Relaxed surfaces of Zr2CdIn3 (Cmmm)

Miller indices refer to the conventional cell with roughly a = 4.3 Å, b = 13.8 Å, c = 4.5 Å. A slab's termination, or an adsorbate's site, needn't be the most stable one. Unless it was free, the lattice is the bulk crystal's, which may come from another functional.

A (131) slab with H added as an adsorbate (Cd3HIn9Zr6), relaxed in RPBE with the first 12 atoms held:
19
Lattice="6.291 0 0 -1.8308 8.3993 0 0 0 20.2968" pbc="T T F"
In 2.892 7.293 6.036
In 2.999 1.68 6.051
Cd -0.178 1.761 6.125
In 1.205 4.658 6.2
Zr 4.379 4.535 6.42
Zr -0.364 7.339 6.486
Zr 1.479 2.751 8.833
In 0 0 8.898
Cd 3.146 0 8.898
In 4.589 2.874 8.91
In -0.128 5.525 8.887
Zr 2.981 5.648 8.964
Zr 4.905 1.074 11.36
Zr 0.052 3.891 11.411
In 3.202 3.778 11.549
In 1.711 1.067 11.621
Cd 4.674 6.668 11.729
In 1.511 6.695 11.764
H 5.695 2.407 12.568

A (131) slab with H added as an adsorbate (Cd3HIn9Zr6), relaxed in RPBE with the first 12 atoms held:
19
Lattice="6.291 0 0 -1.8308 8.3993 0 0 0 20.2968" pbc="T T F"
In 2.892 7.293 6.036
In 2.999 1.68 6.051
Cd -0.178 1.761 6.125
In 1.205 4.658 6.2
Zr 4.379 4.535 6.42
Zr -0.364 7.339 6.486
Zr 1.479 2.751 8.833
In 0 0 8.898
Cd 3.146 0 8.898
In 4.589 2.874 8.91
In -0.128 5.525 8.887
Zr 2.981 5.648 8.964
H 1.961 4.12 10.18
Zr 4.916 1.096 11.309
Zr 0.269 3.927 11.376
Cd 4.761 6.675 11.722
In 1.66 1.155 11.766
In 1.589 6.79 11.781
In 3.493 3.761 12.011

A (131) slab with H added as an adsorbate (Cd3HIn9Zr6), relaxed in RPBE with the first 12 atoms held:
19
Lattice="6.291 0 0 -1.8308 8.3993 0 0 0 20.2968" pbc="T T F"
In 2.892 7.293 6.036
In 2.999 1.68 6.051
Cd -0.178 1.761 6.125
In 1.205 4.658 6.2
Zr 4.379 4.535 6.42
Zr -0.364 7.339 6.486
Zr 1.479 2.751 8.833
In 0 0 8.898
Cd 3.146 0 8.898
In 4.589 2.874 8.91
In -0.128 5.525 8.887
Zr 2.981 5.648 8.964
Zr 4.829 0.999 11.358
Zr 0.062 3.879 11.364
In 3.261 3.743 11.611
In 1.631 1.213 11.72
Cd 4.57 6.479 11.701
In 1.339 6.724 11.685
H 4.176 8.262 12.533
